Relaxed point defects in Ba2FeUO6 (Fm-3m)

Each is one defect in a periodic cell, named by the atoms that it adds and removes. Nearby atoms may have rearranged, and its site needn't be the most stable one. Unless it was free, the lattice is the bulk crystal's, which may come from another functional.

One interstitial Cu atom (Ba16CuFe8O48U8, net moment 47 μB), relaxed in r2SCAN+U with the lattice free:
81
Lattice="8.3741 -0.0239 -8.4723 -8.3488 -8.407 0.0001 -8.3734 0.0249 -8.4717" pbc="T T T"
Ba -2.141 -2.105 -14.85
O 0.008 -0.014 -14.892
Ba -6.25 -6.305 -14.827
O -4.183 -4.21 -14.727
O -10.508 -8.349 -12.771
O -8.331 -6.261 -12.751
O -4.248 -6.362 -12.656
Fe 0.004 -4.199 -12.707
O -6.373 -4.136 -12.678
O -0.066 -2.167 -12.734
O -4.159 -2.022 -12.693
O 2.131 -0.063 -12.739
U -0.005 -0.022 -12.74
Fe 4.154 -0.029 -12.705
U -4.229 -4.175 -12.641
O -2.047 -4.247 -12.607
Ba -10.538 -6.207 -11.071
O -8.44 -4.209 -10.66
O 4.162 -0.032 -10.664
Ba -6.319 -6.322 -10.593
Ba -2.08 -6.333 -10.552
O 0.049 -4.235 -10.65
Ba -6.324 -2.083 -10.594
Ba -2.075 -2.117 -10.622
Ba 2.133 -2.144 -10.615
O -4.178 0.013 -10.65
O -0.004 -0.04 -10.579
O -4.236 -4.183 -10.513
U -4.175 -8.409 -8.493
O -6.322 -8.308 -8.497
O -14.671 -8.208 -8.495
Cu -10.243 -6.754 -8.492
O -8.408 -6.418 -8.485
O -0.114 -6.39 -8.486
O -12.138 -6.335 -8.497
O -4.094 -6.253 -8.498
O 2.162 -4.441 -8.49
O -6.293 -4.329 -8.49
U 0.034 -4.25 -8.493
U -8.425 -4.183 -8.492
Fe -4.21 -4.205 -8.492
O -2.135 -4.105 -8.495
O -10.496 -3.904 -8.494
O -4.373 -2.167 -8.487
O 0.222 -2.111 -8.499
O 4.035 -2.075 -8.488
O -8.23 -2.016 -8.497
O -2.001 -0.363 -8.489
Fe 0.071 -0.13 -8.492
O 6.337 -0.109 -8.49
U -4.187 -0.043 -8.492
O -4.23 -4.194 -6.471
Ba -6.319 -6.323 -6.391
Ba -2.081 -6.332 -6.433
Ba -6.325 -2.084 -6.39
Ba -2.075 -2.119 -6.361
Ba 2.132 -2.145 -6.37
O 0.005 -0.053 -6.406
O -12.533 -8.384 -6.334
O -8.445 -4.198 -6.324
O 0.044 -4.223 -6.335
O 4.154 -0.022 -6.322
Ba -10.54 -6.205 -5.913
O -2.048 -4.247 -4.374
O -4.25 -6.363 -4.32
U -4.23 -4.175 -4.344
Fe 0.003 -4.199 -4.278
O -6.374 -4.136 -4.312
O -4.16 -2.023 -4.301
Fe 4.153 -0.03 -4.28
O -10.507 -8.35 -4.219
O -8.33 -6.262 -4.244
O -0.067 -2.167 -4.239
O 2.13 -0.065 -4.239
U -0.005 -0.023 -4.245
O -4.188 -4.202 -2.257
Ba -6.249 -6.305 -2.158
Ba -2.141 -2.106 -2.134
O 0.002 -0.004 -2.092
Fe -4.159 -4.204 -0.02
Fe -0.002 -0.009 -0.02
